Relaxed crystal structures

TiSnSb (Fddd), relaxed in r2SCAN:
{"group": "Fddd", "origin": 2, "cell": {"a": 5.473, "b": 9.809, "c": 19.508}, "sites": [["Ti", "16g", 0.125, 0.125, 0.2514], ["Sn", "16f", 0.125, 0.2917, 0.125], ["Sb", "16g", 0.125, 0.125, 0.548]]}

TiSnSb (Fddd), relaxed in PBEsol:
{"group": "Fddd", "origin": 2, "cell": {"a": 5.428, "b": 9.687, "c": 19.309}, "sites": [["Ti", "16g", 0.125, 0.125, 0.2514], ["Sn", "16f", 0.125, 0.2926, 0.125], ["Sb", "16g", 0.125, 0.125, 0.5475]]}

BaCr2As2 (I4/mmm), relaxed in PBEsol:
{"group": "I4/mmm", "cell": {"a": 3.847, "c": 13.624}, "sites": [["Ba", "2a", 0, 0, 0], ["Cr", "4d", 0, 0.5, 0.25], ["As", "4e", 0, 0, 0.3603]]}

TmTiGe (P4/nmm), relaxed in r2SCAN:
{"group": "P4/nmm", "origin": 2, "cell": {"a": 4.004, "c": 7.586}, "sites": [["Tm", "2c", 0.25, 0.25, 0.3469], ["Ti", "2a", 0.75, 0.25, 0], ["Ge", "2c", 0.25, 0.25, 0.7515]]}

Ti5RhSb2 (I4/mcm), relaxed in r2SCAN:
{"group": "I4/mcm", "cell": {"a": 10.449, "c": 5.241}, "sites": [["Ti", "4b", 0, 0.5, 0.25], ["Ti", "16k", 0.0731, 0.2104, 0], ["Rh", "4a", 0, 0, 0.25], ["Sb", "8h", 0.1632, 0.6632, 0]]}
